Relaxed surfaces of Ac4GeTe3 (Cmmm)

Miller indices refer to the conventional cell with roughly a = 9.5 Å, b = 13.4 Å, c = 4.7 Å. A slab's termination, or an adsorbate's site, needn't be the most stable one. Unless it was free, the lattice is the bulk crystal's, which may come from another functional.

A (201) slab (16 Ac, 4 Ge and 12 Te atoms), relaxed in r2SCAN+rVV10:
32
Lattice="9.4109 0 0 -0.0027 9.4109 0 0 0 26.0649" pbc="T T F"
Te 5.884 1.169 7.862
Te 1.167 5.885 7.862
Te 1.151 1.151 7.98
Ge 5.9 5.902 8.094
Ac 8.1 3.656 8.183
Ac 3.654 8.101 8.183
Ac 8.106 8.108 8.188
Ac 3.62 3.621 8.333
Ac 5.778 1.312 11.347
Ac 1.311 5.778 11.347
Ac 5.778 5.78 11.271
Ge 3.538 3.539 11.393
Te 8.254 3.541 11.398
Te 8.246 8.248 11.408
Te 3.538 8.255 11.398
Ac 1.299 1.3 11.486
Ac 3.462 3.463 14.579
Ge 1.224 1.224 14.672
Te 5.918 1.222 14.667
Ac 8.395 3.451 14.718
Te 1.22 5.919 14.667
Te 5.924 5.926 14.657
Ac 3.448 8.396 14.718
Ac 8.391 8.394 14.794
Ac 1.142 1.142 17.732
Ac 6.073 1.107 17.882
Ac 1.105 6.073 17.882
Ac 6.064 6.066 17.876
Ge 8.27 8.272 17.971
Te 3.611 3.612 18.085
Te 8.288 3.594 18.203
Te 3.592 8.289 18.203

A (201) slab with Ac8Te6 beyond the crystal's formula (32 Ac, 6 Ge and 24 Te atoms), relaxed in r2SCAN+rVV10:
62
Lattice="9.4109 0 0 0.0054 18.8218 0 0 0 26.0649" pbc="T T F"
Te 5.881 8.295 7.833
Te 1.16 12.931 7.774
Te 5.896 17.629 7.802
Te 1.164 3.538 7.859
Te 1.128 8.277 8.031
Te 1.166 17.676 7.978
Ge 5.9 3.517 8.094
Ac 3.668 1.31 8.18
Ac 8.092 1.31 8.19
Ac 8.081 5.776 8.203
Ac 3.629 5.81 8.339
Ac 3.514 10.621 8.283
Ac 8.195 10.66 8.338
Ac 3.542 15.254 8.347
Ac 8.244 15.27 8.256
Ac 5.785 13.041 11.127
Ac 1.312 3.644 11.343
Ac 5.778 3.643 11.265
Ac 5.773 8.119 11.318
Ac 1.298 13.042 11.252
Ac 5.783 17.501 11.291
Te 3.54 1.158 11.403
Te 8.25 1.165 11.42
Ge 3.529 5.88 11.4
Te 8.253 5.882 11.437
Ge 3.544 15.29 11.369
Ac 1.296 8.134 11.539
Te 3.54 10.579 11.493
Te 8.251 10.563 11.544
Te 8.255 15.287 11.454
Ac 1.301 17.513 11.486
Te 5.929 12.907 14.521
Ac 3.473 15.336 14.526
Te 5.926 3.483 14.645
Ac 3.468 5.957 14.579
Te 5.925 8.183 14.611
Te 1.23 12.891 14.572
Te 5.928 17.588 14.628
Ac 3.453 1.004 14.722
Te 1.224 3.49 14.662
Ge 1.226 8.18 14.696
Ac 8.408 15.351 14.747
Ge 1.24 17.59 14.665
Ac 8.397 1.005 14.8
Ac 8.398 5.969 14.774
Ac 3.472 10.428 14.813
Ac 8.395 10.429 14.938
Ac 1.227 8.216 17.718
Ac 5.985 12.81 17.727
Ac 1.141 17.66 17.726
Ac 5.937 8.2 17.809
Ac 1.256 12.849 17.782
Ac 1.096 3.338 17.885
Ac 6.083 3.338 17.875
Ac 6.1 17.693 17.862
Ge 8.276 1.131 17.971
Te 3.642 15.193 18.034
Te 3.604 5.794 18.087
Te 3.6 1.11 18.206
Te 8.3 15.175 18.232
Te 8.284 5.841 18.263
Te 3.609 10.539 18.291

A (201) slab with Ac6Te6 beyond the crystal's formula (30 Ac, 6 Ge and 24 Te atoms), relaxed in r2SCAN+rVV10:
60
Lattice="9.4109 0 0 0.0054 18.8218 0 0 0 26.0649" pbc="T T F"
Te 1.166 3.563 7.875
Te 5.918 8.268 7.884
Te 1.195 12.886 7.876
Te 5.853 17.662 7.923
Te 1.147 8.264 8.036
Te 1.264 17.815 8.029
Ac 3.671 1.364 8.146
Ge 5.936 3.532 8.109
Ac 8.107 1.283 8.157
Ac 8.111 5.789 8.212
Ac 3.588 10.598 8.285
Ac 8.23 10.636 8.276
Ac 3.461 15.358 8.28
Ac 3.648 5.825 8.359
Ac 5.786 13.024 11.232
Te 8.234 15.249 11.236
Ac 1.323 3.649 11.35
Ac 5.787 3.645 11.273
Ac 1.299 13.059 11.29
Ge 3.563 15.288 11.305
Ac 5.82 17.505 11.312
Te 3.546 1.155 11.383
Te 8.253 1.184 11.393
Ge 3.546 5.878 11.429
Te 8.256 5.885 11.442
Ac 5.777 8.124 11.392
Ac 1.312 8.123 11.53
Te 3.536 10.575 11.487
Te 8.269 10.571 11.486
Ac 1.26 17.516 11.465
Ac 3.458 15.347 14.535
Ac 3.509 5.954 14.6
Te 1.234 12.895 14.578
Te 5.912 12.899 14.579
Ge 1.224 17.592 14.636
Te 5.924 17.585 14.623
Ac 3.441 0.999 14.715
Te 1.218 3.493 14.682
Te 5.922 3.464 14.672
Ac 8.404 15.346 14.672
Ac 8.388 1.003 14.792
Ac 8.361 5.965 14.753
Ge 1.207 8.181 14.76
Te 5.947 8.221 14.829
Ac 3.471 10.411 14.775
Ac 8.394 10.446 14.833
Ac 1.122 17.645 17.706
Ac 1.309 8.112 17.785
Ac 5.951 12.833 17.789
Ac 1.182 12.871 17.78
Ac 1.093 3.284 17.919
Ac 6.068 3.365 17.908
Ac 6.069 17.681 17.853
Ge 8.239 1.116 17.956
Te 3.506 5.654 18.036
Te 3.623 15.206 18.029
Te 8.328 5.807 18.142
Te 3.599 1.085 18.189
Te 3.575 10.584 18.189
Te 8.263 15.202 18.181

A (201) slab with Ac4Te6 beyond the crystal's formula (28 Ac, 6 Ge and 24 Te atoms), relaxed in r2SCAN+rVV10:
58
Lattice="9.4109 0 0 0.0054 18.8218 0 0 0 29.1061" pbc="T T F"
Te 5.902 17.371 7.741
Te 1.144 13.001 7.827
Ac 8.443 15.448 8.004
Te 1.233 17.673 8.001
Ac 3.419 15.35 8.186
Te 3.565 1.213 11.111
Te 8.259 5.853 11.056
Te 3.581 10.505 11.063
Ac 5.804 17.573 11.08
Te 8.234 1.23 11.197
Te 8.212 10.525 11.213
Ac 1.293 12.929 11.156
Ge 3.576 15.22 11.235
Te 8.255 15.251 11.233
Ac 1.328 3.641 11.32
Ac 5.788 3.641 11.331
Ge 3.579 5.832 11.31
Ac 5.799 12.946 11.336
Ac 5.792 8.061 11.407
Ac 1.288 17.591 11.372
Ac 1.298 8.1 11.494
Ac 3.456 15.365 14.438
Te 5.928 17.599 14.443
Ac 3.449 1.004 14.549
Ac 3.452 5.964 14.493
Ac 3.453 10.429 14.52
Ge 1.235 17.598 14.539
Ac 8.4 1.008 14.613
Te 1.22 3.486 14.553
Te 5.926 3.486 14.553
Ac 8.403 5.968 14.557
Ge 1.212 8.196 14.567
Te 1.223 12.897 14.553
Te 5.929 12.897 14.553
Ac 8.405 15.365 14.586
Te 5.929 8.195 14.663
Ac 8.401 10.429 14.668
Ac 1.149 17.694 17.612
Ac 1.158 8.203 17.735
Ac 6.065 17.733 17.699
Ge 8.273 1.14 17.796
Ac 1.113 3.331 17.786
Ac 6.064 3.331 17.775
Ac 6.059 12.848 17.771
Te 3.617 5.742 17.909
Te 3.603 10.543 17.873
Ge 8.281 10.573 17.871
Ac 1.153 12.864 17.95
Te 3.645 15.269 17.893
Te 3.593 1.119 18.05
Te 8.287 5.759 17.995
Ac 6.054 8.221 18.026
Te 8.276 15.289 18.044
Ac 8.438 10.444 20.92
Te 1.213 8.121 21.105
Ac 3.414 10.346 21.102
Te 1.302 12.793 21.279
Te 5.956 8.422 21.365

A (201) slab with Ac4Te6 beyond the crystal's formula (28 Ac, 6 Ge and 24 Te atoms), relaxed in r2SCAN+rVV10:
58
Lattice="13.311 0 0 0 13.3071 0 0 0 26.0649" pbc="T T F"
Te 3.359 1.622 7.843
Te 10.054 8.242 7.936
Te 3.378 8.326 7.942
Te 10 1.647 7.986
Te 6.642 4.848 8.032
Ge 0.03 4.937 8.111
Ac 3.199 4.994 8.117
Ac 10.139 5.022 8.095
Te 0.181 11.694 8.092
Ac 0.005 1.805 8.17
Ac 13.306 8.202 8.273
Ac 3.375 11.581 8.256
Ac 6.714 1.633 8.376
Ac 10.092 8.341 11.214
Ac 3.527 1.589 11.314
Ac 0.01 5.118 11.254
Te 6.659 8.318 11.349
Te 9.962 11.644 11.279
Te 0.035 1.642 11.414
Ge 6.708 1.623 11.415
Ac 9.865 1.638 11.379
Te 3.338 4.925 11.356
Te 9.985 4.986 11.37
Ge 0.008 8.298 11.377
Ac 3.198 8.255 11.351
Ac 6.675 11.755 11.41
Ac 6.659 4.851 11.455
Ac 13.295 11.482 11.49
Te 3.324 11.573 11.493
Ac 6.652 1.722 14.61
Te 9.986 8.307 14.572
Ac 0.016 8.398 14.575
Te 3.326 1.586 14.694
Te 9.973 1.647 14.709
Ac 3.446 4.934 14.686
Ge 6.603 4.949 14.65
Te 13.276 4.93 14.651
Ac 6.636 8.124 14.655
Te 6.652 11.561 14.715
Ac 10.113 11.625 14.714
Ge 13.303 11.581 14.688
Ac 13.301 1.454 14.811
Ac 9.784 4.983 14.75
Te 3.349 8.235 14.786
Ac 3.219 11.539 14.851
Ac 6.597 4.939 17.689
Ac 9.936 8.299 17.809
Ac 0.005 11.678 17.792
Ac 10.112 1.578 17.948
Ac 13.306 4.767 17.895
Ac 3.172 1.551 17.97
Ge 13.281 1.635 17.954
Te 6.669 1.724 18.033
Te 13.13 8.186 17.973
Te 3.311 4.926 18.079
Te 3.257 11.637 18.129
Te 9.933 11.553 18.122
Te 9.952 4.951 18.222

A (201) slab with Ac2GeTe3 beyond the crystal's formula (30 Ac, 8 Ge and 24 Te atoms), relaxed in r2SCAN+rVV10:
62
Lattice="9.4109 0 0 0.0054 18.8218 0 0 0 26.0649" pbc="T T F"
Te 1.173 3.538 7.869
Te 5.898 8.229 7.879
Te 1.094 8.212 8.006
Te 1.162 12.927 7.954
Te 5.898 17.672 7.95
Te 1.299 17.789 8.045
Ac 3.676 1.304 8.141
Ge 5.936 3.51 8.101
Ac 3.541 10.63 8.137
Ac 8.037 10.832 8.122
Ac 8.145 1.237 8.164
Ac 8.105 5.751 8.181
Ge 5.67 12.729 8.194
Ac 3.662 15.183 8.243
Ac 3.637 5.78 8.333
Ac 5.82 13.043 11.22
Ac 1.306 3.626 11.343
Ac 5.794 3.625 11.261
Ac 1.297 13.083 11.315
Te 8.26 15.282 11.311
Ac 5.829 17.515 11.325
Te 3.553 1.155 11.385
Te 8.257 1.171 11.407
Ge 3.539 5.866 11.407
Te 8.251 5.869 11.415
Ac 5.769 8.087 11.369
Te 3.526 10.572 11.413
Te 8.257 10.571 11.388
Ge 3.559 15.287 11.353
Ac 1.289 17.525 11.447
Ac 1.295 8.098 11.495
Ac 3.48 5.945 14.618
Ac 3.475 15.372 14.57
Ac 3.458 1.022 14.722
Te 1.211 3.493 14.68
Te 5.918 3.477 14.658
Ac 8.351 5.955 14.74
Ge 1.21 8.183 14.712
Ac 3.473 10.387 14.75
Te 1.244 12.898 14.652
Te 5.924 12.898 14.677
Ac 8.411 15.383 14.696
Ge 1.231 17.604 14.658
Te 5.93 17.6 14.65
Ac 8.381 1.023 14.804
Te 5.921 8.188 14.754
Ac 8.361 10.427 14.845
Ac 1.132 17.69 17.732
Ac 1.108 8.286 17.822
Ac 1.088 3.344 17.924
Ac 6.03 3.411 17.901
Ge 8.51 10.74 17.871
Ac 6.144 12.638 17.943
Ac 1.228 12.84 17.928
Ac 6.075 17.719 17.884
Ge 8.239 1.138 17.964
Te 3.47 5.681 18.019
Te 8.282 5.798 18.115
Te 3.608 10.543 18.111
Te 3.676 15.257 18.059
Te 3.591 1.11 18.196
Te 8.282 15.241 18.186
